Relaxed structures: Fm-3m Ir(100) on I4/mmm Sr2TiO4(001)

2 cells of Ir(100) on 1 of Sr2TiO4(001), with [010] along [010]; the film is strained by +1.3% and +1.3% in the plane and −0.9% along its normal. The learned potential PET-MAD placed the film on the substrate, for up to three pairs of terminations. DFT then relaxed up to 6 Å on each side of the interface, with the rest of the substrate held and the rest of the film rigid, and the same atoms of each slab alone.

The interface (Ir14O12Sr6Ti3), relaxed in r2SCAN+rVV10:
35
Lattice="3.8813 0 0 0 3.8813 0 0 0 43.2" pbc="T T F"
O 3.874 3.88 6.514
Sr 1.946 1.946 6.68
Ti 0.002 0.004 8.454
O 1.937 0.001 8.467
O 3.878 1.942 8.466
Sr 1.942 1.944 10.312
O 3.876 0.001 10.467
O 1.941 1.941 12.78
Sr 0 0 12.938
O 1.941 0 14.769
O 0 1.941 14.769
Ti 1.941 1.941 14.769
Sr 0 0 16.6
O 1.941 1.941 16.759
O 0.002 3.88 19.066
Sr 1.942 1.94 19.219
O 0.002 1.94 21.029
Ti 0.001 3.88 21.046
O 1.943 3.881 21.029
Sr 1.941 1.94 22.788
O 0.003 3.88 23.053
Ir 0.006 3.878 25.259
Ir 1.948 1.937 25.579
Ir 0.007 1.937 27.264
Ir 1.947 3.878 27.264
Ir 1.948 1.937 29.199
Ir 0.007 3.878 29.155
Ir 0.007 1.937 31.073
Ir 1.948 3.878 31.073
Ir 1.948 1.937 32.987
Ir 0.007 3.877 32.987
Ir 0.009 1.936 34.9
Ir 1.949 3.876 34.9
Ir 1.952 1.935 36.697
Ir 0.011 3.876 36.697

The strained slab of Fm-3m Ir(100) alone (Ir14), relaxed in r2SCAN+rVV10:
14
Lattice="3.8813 0 0 0 3.8813 0 0 0 25.6" pbc="T T F"
Ir 1.949 1.936 7.201
Ir 0.009 3.877 7.201
Ir 0.009 1.936 8.985
Ir 1.949 3.877 8.985
Ir 1.949 1.936 10.926
Ir 0.009 3.877 10.926
Ir 0.009 1.936 12.799
Ir 1.949 3.877 12.799
Ir 1.949 1.935 14.713
Ir 0.009 3.876 14.713
Ir 0.011 1.934 16.626
Ir 1.951 3.875 16.626
Ir 1.954 1.934 18.423
Ir 0.013 3.874 18.423
